Relaxed structures from a DFT study of gaseous AlCl3(PH3); name: trichloro(phosphine)aluminium

They can include metastable forms and fragments. An ion may have rearranged or come apart. Learned potentials proposed many of the starting structures.

The neutral form of AlCl3(PH3) (1 Al, 3 Cl, 3 H and 1 P atoms, singlet), relaxed in ωB97X-D3(BJ):
8
pbc="F F F"
Al -0.801 -1.015 -0.309
Cl 0.626 -2.405 -0.984
Cl -2.005 -0.092 -1.765
Cl -1.674 -1.37 1.572
P 0.676 0.856 0.261
H 1.644 0.625 1.249
H 1.467 1.38 -0.773
H 0.066 2.021 0.749

The cation of AlCl3(PH3) (1 Al, 3 Cl, 3 H and 1 P atoms, charge +1, doublet), relaxed in ωB97X-D3(BJ):
8
pbc="F F F"
Al -1.257 0.366 -1.557
Cl -1.577 0.429 0.553
Cl -2.773 0.797 -2.833
Cl 0.706 -0.15 -1.96
P 0.913 -0.396 1.228
H 1.87 -1.379 0.929
H 0.6 -0.516 2.588
H 1.519 0.85 1.052

The anion of AlCl3(PH3) (1 Al, 3 Cl, 3 H and 1 P atoms, charge -1, doublet), relaxed in ωB97X-D3(BJ):
8
pbc="F F F"
Al -0.881 -0.8 0.201
Cl -0.412 -2.692 -0.745
Cl -2.762 -0.029 -0.548
Cl -1.054 -1.111 2.347
P 0.85 0.795 -0.557
H 1.891 0.231 0.212
H 1.898 1.775 -1.236
H 0.471 1.83 0.326
